Relaxed point defects in NaGa5O8 (P4332)

Each is one defect in a periodic cell, named by the atoms that it adds and removes. Nearby atoms may have rearranged, and its site needn't be the most stable one. Unless it was free, the lattice is the bulk crystal's, which may come from another functional.

One interstitial H atom (Ga40HNa8O64, charge +1), loosely relaxed in r2SCAN:
113
Lattice="8.3177 8.3177 0 8.3177 0 -8.3177 0 8.3177 -8.3177" pbc="T T T"
Ga 10.554 10.551 -14.629
Ga 14.513 14.602 -14.591
H 9.362 8.653 -14.463
O 9.293 9.356 -13.738
Ga 7.247 9.337 -13.562
O 13.426 13.418 -13.642
Ga 13.561 11.484 -13.51
Ga 11.436 13.579 -13.477
O 7.162 7.37 -13.398
O 11.537 11.557 -13.416
Na 9.356 7.078 -13.329
Ga 8.352 12.446 -12.449
O 7.432 9.266 -11.566
O 11.272 9.436 -11.603
Ga 7.253 7.233 -11.457
O 13.383 11.298 -11.527
O 11.284 13.424 -11.547
O 7.405 5.31 -11.352
O 9.44 11.284 -11.378
Ga 11.457 11.437 -11.405
Na 13.501 13.517 -11.43
O 5.284 7.424 -11.325
Ga 9.391 9.281 -11.288
O 9.255 7.385 -11.23
Ga 6.293 10.372 -10.438
Ga 14.584 10.364 -10.44
Ga 10.358 14.535 -10.367
Ga 10.381 6.181 -10.332
O 7.362 3.234 -9.504
O 7.386 11.558 -9.494
O 11.328 11.577 -9.478
Ga 7.228 5.161 -9.356
O 7.166 7.186 -9.45
Ga 5.147 7.284 -9.389
Ga 13.477 7.285 -9.396
Na 3.132 9.371 -9.37
Na 11.448 9.368 -9.358
O 9.225 9.479 -9.384
Ga 7.246 13.491 -9.357
Ga 9.353 3.094 -9.34
O 9.249 5.105 -9.26
O 3.208 7.158 -9.251
O 11.549 7.155 -9.261
O 5.352 9.277 -9.257
O 13.644 9.271 -9.255
Ga 9.359 11.42 -9.3
O 5.293 5.296 -9.224
O 9.263 13.455 -9.233
Ga 4.108 4.203 -8.285
Ga 12.449 4.217 -8.289
Ga 8.266 8.271 -8.327
O 9.484 3.238 -7.411
O 7.383 5.334 -7.371
O 9.466 7.191 -7.404
O 5.1 7.385 -7.374
O 13.414 7.384 -7.374
O 9.49 11.536 -7.384
O 7.401 13.675 -7.361
Na 7.276 3.118 -7.292
O 1.124 7.312 -7.273
Ga 3.093 7.324 -7.266
Ga 11.396 7.328 -7.274
Ga 5.22 9.406 -7.322
Ga 13.493 9.406 -7.328
Na 7.274 11.452 -7.271
O 7.159 0.906 -7.174
O 5.059 3.019 -7.195
Ga 9.313 5.22 -7.245
O 3.003 5.319 -7.181
O 11.338 5.305 -7.18
O 7.186 9.237 -7.158
O 3.239 9.261 -7.17
O 5.053 11.339 -7.184
Ga 9.317 13.516 -7.216
O 11.519 9.258 -7.147
Ga 6.205 6.28 -6.279
Ga 10.429 10.443 -6.197
O 5.28 1.137 -5.296
O 1.143 4.991 -5.304
O 5.12 5.087 -5.335
O 9.446 5.065 -5.315
O 3.235 7.165 -5.283
O 11.561 7.181 -5.286
O 5.285 9.462 -5.295
Ga 5.247 3.158 -5.206
Ga 3.14 5.219 -5.165
Na 9.35 7.285 -5.195
Ga 7.312 9.361 -5.229
O 7.197 2.993 -5.076
O 3.237 3.214 -5.098
O 7.14 7.373 -5.092
O 9.244 9.499 -5.106
O 7.159 11.346 -5.059
Ga 4.176 0.044 -4.189
Ga 4.192 8.352 -4.2
Ga 0.026 4.098 -4.106
O 3.007 1.138 -3.246
O 5.109 2.987 -3.217
O 2.992 5.113 -3.23
Ga 7.275 7.245 -3.166
O 7.374 9.263 -3.214
Ga 3.169 3.121 -3.081
Na 5.208 5.203 -3.12
Ga 9.394 9.324 -3.12
O 1.146 3.02 -3.016
O 7.422 5.31 -3.031
O 5.284 7.416 -3.011
O 9.264 7.396 -2.988
O 3.034 3.268 -1.15
O 0.911 1.157 -1.124
O 7.181 7.183 -1.145
O 5.32 5.299 -0.909
Ga 8.253 8.3 -0.062

One interstitial H atom (Ga40HNa8O64, charge -1), loosely relaxed in r2SCAN:
113
Lattice="8.3177 8.3177 0 8.3177 0 -8.3177 0 8.3177 -8.3177" pbc="T T T"
Ga 8.406 8.392 -16.562
H 9.363 9.351 -15.607
Ga 10.322 10.309 -14.648
Ga 14.521 14.578 -14.605
O 13.416 13.386 -13.669
Na 9.364 7.283 -13.537
Ga 7.305 9.35 -13.547
O 11.495 11.482 -13.473
Ga 13.527 11.45 -13.548
Ga 11.421 13.514 -13.504
O 7.141 7.35 -13.411
O 9.217 9.492 -13.32
Ga 8.365 12.442 -12.442
O 11.336 9.423 -11.558
O 13.398 11.286 -11.553
O 11.3 13.403 -11.569
Ga 7.273 7.23 -11.486
O 7.348 9.241 -11.517
Na 13.508 13.495 -11.46
O 7.394 5.301 -11.37
Ga 9.39 9.305 -11.422
Ga 11.464 11.409 -11.441
O 5.281 7.381 -11.337
O 9.265 7.374 -11.309
O 9.455 11.34 -11.331
Ga 14.594 10.35 -10.45
Ga 10.379 6.203 -10.378
Ga 6.272 10.367 -10.434
Ga 10.364 14.507 -10.378
O 7.364 3.228 -9.512
O 7.182 7.17 -9.469
O 7.371 11.551 -9.495
O 11.357 11.556 -9.488
Ga 7.242 5.153 -9.379
Ga 5.163 7.26 -9.408
Ga 13.518 7.294 -9.386
Na 11.438 9.349 -9.362
Na 3.109 9.351 -9.351
O 9.227 9.462 -9.449
Ga 9.365 3.091 -9.348
O 9.255 5.12 -9.302
O 5.312 5.269 -9.255
O 3.237 7.129 -9.287
O 11.563 7.143 -9.281
O 5.341 9.253 -9.264
O 13.636 9.279 -9.258
Ga 9.363 11.401 -9.339
O 9.274 13.396 -9.276
Ga 7.265 13.505 -9.343
Ga 8.282 8.268 -8.371
Ga 4.135 4.178 -8.303
Ga 12.455 4.195 -8.287
O 9.507 3.318 -7.435
O 7.388 5.329 -7.388
O 1.192 7.063 -7.426
O 9.475 7.189 -7.425
O 5.134 7.336 -7.396
O 13.407 7.361 -7.377
O 9.502 11.512 -7.399
O 7.393 13.619 -7.359
Na 7.298 3.099 -7.289
Ga 9.319 5.216 -7.262
Ga 3.102 7.293 -7.286
Ga 11.414 7.301 -7.288
Ga 5.229 9.375 -7.333
Ga 13.498 9.395 -7.312
Na 7.293 11.423 -7.289
O 5.068 3.009 -7.19
O 3.061 5.262 -7.178
O 11.353 5.307 -7.197
O 7.202 9.213 -7.178
O 11.526 9.24 -7.151
O 5.096 11.321 -7.215
Ga 9.34 13.484 -7.241
O 7.077 0.89 -7.14
O 3.333 9.204 -7.145
Ga 6.219 6.261 -6.273
Ga 10.448 10.434 -6.205
O 5.275 1.142 -5.271
O 1.146 5.053 -5.311
O 5.131 5.084 -5.318
O 9.436 5.08 -5.317
O 3.269 7.158 -5.285
O 11.572 7.15 -5.296
O 5.321 9.442 -5.299
Ga 5.247 3.154 -5.198
Ga 3.139 5.233 -5.167
Na 9.368 7.278 -5.215
Ga 7.315 9.35 -5.238
O 7.172 3.035 -5.064
O 3.23 3.214 -5.106
O 7.159 7.357 -5.089
O 9.254 9.489 -5.126
O 7.163 11.343 -5.082
Ga 4.191 0.017 -4.196
Ga 4.21 8.351 -4.197
Ga 0.03 4.123 -4.143
O 3.023 1.132 -3.264
O 5.096 3.004 -3.206
O 3.016 5.114 -3.237
O 7.376 9.26 -3.245
Ga 9.409 9.326 -3.153
O 1.156 3.05 -3.059
Ga 3.168 3.123 -3.087
Na 5.219 5.21 -3.112
Ga 7.308 7.251 -3.135
O 7.428 5.317 -3.021
O 5.313 7.416 -3.003
O 9.291 7.38 -3.019
O 0.902 1.18 -1.256
O 3.049 3.256 -1.163
O 7.233 7.219 -1.1
O 5.33 5.299 -0.904

One interstitial H atom (Ga80HNa16O128, atomic moments summing to 0.7 μB), relaxed in r2SCAN:
225
Lattice="8.3177 -8.3177 -8.3177 8.3177 8.3177 -8.3177 8.3177 -8.3177 8.3177" pbc="T T T"
O 15.464 -0.951 -13.405
Ga 12.51 0.034 -12.509
O 19.622 -3.21 -11.546
Ga 15.596 -1.08 -11.474
O 15.688 0.939 -11.526
O 13.406 2.99 -11.525
Ga 11.477 -5.199 -11.399
Ga 19.794 -5.2 -11.397
Na 13.518 -3.121 -11.437
Ga 11.475 3.119 -11.398
O 15.727 -3.011 -11.346
O 13.605 -0.911 -11.327
Ga 18.678 -2.117 -10.361
Ga 14.589 2.045 -10.431
Ga 10.359 6.201 -10.36
O 11.347 -5.068 -9.469
O 15.686 -5.091 -9.489
O 19.665 -5.068 -9.466
O 15.497 -1.14 -9.455
O 11.348 3.25 -9.467
O 17.542 -7.169 -9.448
Ga 15.557 -3.159 -9.357
Ga 13.477 -1.04 -9.396
Na 11.436 1.039 -9.357
O 21.962 -7.367 -9.25
Na 11.426 -7.279 -9.347
Ga 9.357 -5.227 -9.33
Ga 17.675 -5.238 -9.319
O 17.576 -3.219 -9.259
O 11.546 -1.171 -9.269
Ga 9.357 3.077 -9.323
O 13.649 -7.368 -9.248
O 13.626 -3.03 -9.225
O 13.646 0.95 -9.247
Ga 16.597 -0.038 -8.352
Ga 12.44 -4.124 -8.281
O 9.506 -5.07 -7.394
O 17.808 -5.108 -7.388
O 7.388 -2.987 -7.367
O 15.706 -2.987 -7.367
O 9.467 -1.122 -7.408
O 13.419 -0.941 -7.377
O 9.487 3.202 -7.389
O 7.386 5.325 -7.367
O 9.472 7.15 -7.428
Ga 11.409 -9.33 -7.278
Ga 19.713 -9.322 -7.278
H 9.371 -7.289 -7.283
Ga 13.533 -7.242 -7.316
Ga 21.817 -7.241 -7.315
Na 7.288 -5.209 -7.279
Na 15.599 -5.197 -7.277
Ga 11.401 -0.998 -7.278
Ga 13.516 1.077 -7.317
O 15.513 -7.408 -7.168
O 23.785 -7.428 -7.162
O 13.39 -5.307 -7.189
O 21.701 -5.309 -7.188
Ga 9.32 -3.102 -7.241
Ga 17.637 -3.119 -7.24
O 11.344 -3.013 -7.18
O 7.187 0.907 -7.168
O 15.505 0.907 -7.17
O 13.387 3.008 -7.188
Ga 9.321 5.182 -7.24
O 11.345 5.287 -7.177
O 11.565 -7.393 -7.128
O 19.837 -7.389 -7.148
O 11.527 0.931 -7.146
Ga 14.519 -2.045 -6.275
Ga 10.438 -6.196 -6.197
Ga 18.749 -6.2 -6.2
Ga 10.435 2.114 -6.201
O 11.568 -9.469 -5.288
O 19.885 -9.467 -5.288
O 13.624 -7.179 -5.292
O 21.924 -7.177 -5.291
O 17.764 -3.252 -5.309
O 9.446 -3.247 -5.306
O 13.426 -3.23 -5.33
O 11.569 -1.147 -5.288
O 5.298 1.139 -5.297
O 13.613 1.138 -5.298
O 9.447 5.065 -5.308
Ga 11.437 -11.399 -5.159
Ga 19.755 -11.398 -5.16
Na 17.675 -9.357 -5.199
Na 9.357 -9.348 -5.21
Ga 7.306 -7.278 -5.226
Ga 15.637 -7.278 -5.234
Ga 5.236 -5.158 -5.198
Ga 13.557 -5.161 -5.199
Ga 11.436 -3.078 -5.161
Na 9.358 -1.037 -5.197
Na 17.674 -1.042 -5.203
Ga 7.317 1.039 -5.237
Ga 5.238 3.158 -5.2
O 15.465 -9.269 -5.089
O 9.242 -7.128 -5.07
O 17.567 -7.146 -5.108
O 7.166 -5.288 -5.068
O 15.489 -5.287 -5.067
O 11.537 -5.098 -5.098
O 19.852 -5.098 -5.1
O 7.147 -0.951 -5.09
O 15.463 -0.951 -5.092
O 9.248 1.173 -5.108
O 7.17 3.03 -5.068
O 11.535 3.217 -5.099
Ga 12.513 -8.28 -4.197
Ga 4.196 0.036 -4.195
Ga 12.514 0.036 -4.194
Ga 8.354 -4.196 -4.123
Ga 16.671 -4.193 -4.122
Ga 8.354 4.123 -4.122
O 11.327 1.129 -3.252
O 19.625 -11.526 -3.23
Ga 15.595 -9.396 -3.158
O 15.695 -7.377 -3.216
O 11.329 -7.189 -3.247
O 19.644 -7.189 -3.25
O 13.406 -5.33 -3.209
O 11.305 -3.21 -3.23
O 19.622 -3.208 -3.228
Ga 7.279 -1.079 -3.159
Ga 15.596 -1.077 -3.161
O 7.376 0.941 -3.218
O 15.689 0.941 -3.227
O 5.09 2.987 -3.21
O 13.407 2.987 -3.208
Na 13.514 -11.437 -3.118
Ga 9.394 -7.316 -3.103
Ga 17.714 -7.317 -3.119
Ga 11.475 -5.199 -3.077
Na 5.198 -3.118 -3.121
Na 13.516 -3.119 -3.12
Ga 9.396 1.001 -3.119
O 15.724 -11.326 -3.031
O 9.268 -9.248 -2.987
O 13.605 -9.225 -3.01
O 17.585 -9.247 -2.989
O 9.456 -5.292 -3.013
O 17.773 -5.298 -3.023
O 7.41 -3.01 -3.03
O 15.726 -3.009 -3.03
O 5.289 -0.908 -3.011
O 9.268 -0.93 -2.987
O 13.606 -0.909 -3.009
O 9.456 3.021 -3.02
Ga 14.591 -6.275 -2.117
Ga 6.274 2.043 -2.116
Ga 18.68 -10.431 -2.047
Ga 10.36 -2.117 -2.044
O 15.685 -13.404 -1.172
O 7.367 -5.089 -1.17
O 15.684 -5.092 -1.172
O 15.495 -9.455 -1.138
Ga 13.476 -9.357 -1.079
O 9.227 -7.168 -1.122
O 17.543 -7.17 -1.131
O 11.348 -5.066 -1.146
O 7.18 -1.139 -1.139
O 15.495 -1.141 -1.14
Ga 5.161 -1.04 -1.08
Ga 13.475 -1.039 -1.078
Ga 15.555 -11.474 -1.04
O 11.545 -9.489 -0.951
Na 11.439 -7.277 -1.037
Ga 9.358 -5.235 -0.998
Ga 7.24 -3.158 -1.04
Ga 15.558 -3.16 -1.039
O 3.23 -1.172 -0.95
O 11.543 -1.173 -0.951
Na 11.434 1.038 -1.042
O 17.574 -11.527 -0.947
O 13.625 -11.346 -0.908
O 13.649 -7.368 -0.93
O 9.258 -3.217 -0.941
O 17.576 -3.227 -0.946
O 5.309 -3.031 -0.911
O 13.627 -3.029 -0.909
Ga 12.441 -12.44 0.036
Ga 16.597 -8.352 -0.038
Ga 4.127 -4.126 0.034
Ga 12.442 -4.122 0.036
Ga 8.283 -0.038 -0.038
Ga 16.593 -0.041 -0.042
O 9.467 -9.448 0.907
O 13.417 -9.26 0.941
O 9.489 -5.108 0.931
O 9.466 -1.13 0.908
O 5.109 -0.948 0.938
O 13.41 -0.947 0.941
Ga 11.398 -9.319 1.039
Ga 13.516 -7.24 1.001
Na 7.279 -5.2 1.039
Na 15.593 -5.203 1.038
O 7.389 -2.99 0.95
O 11.339 -11.338 1.139
O 13.384 -5.309 1.129
Ga 9.319 -3.119 1.078
O 11.338 -3.023 1.139
O 11.527 -7.388 1.172
Ga 14.519 -10.361 2.043
Ga 6.205 -2.047 2.045
Ga 14.52 -2.043 2.042
Ga 10.435 -6.201 2.114
O 13.425 -11.546 2.987
O 11.568 -9.465 3.029
O 5.11 -3.23 2.99
O 9.447 -3.25 3.008
O 13.427 -3.229 2.987
Ga 7.313 -7.279 3.078
Ga 5.237 -5.161 3.12
Ga 11.436 -11.397 3.158
O 9.247 -7.148 3.202
O 7.168 -5.288 3.249
O 11.537 -5.1 3.216
Ga 8.352 -4.191 4.192
O 11.327 -7.189 5.065
Ga 9.395 -7.315 5.182
O 9.268 -9.25 5.326
O 9.458 -5.291 5.288
Ga 6.276 -6.276 6.202
O 9.207 -7.163 7.15
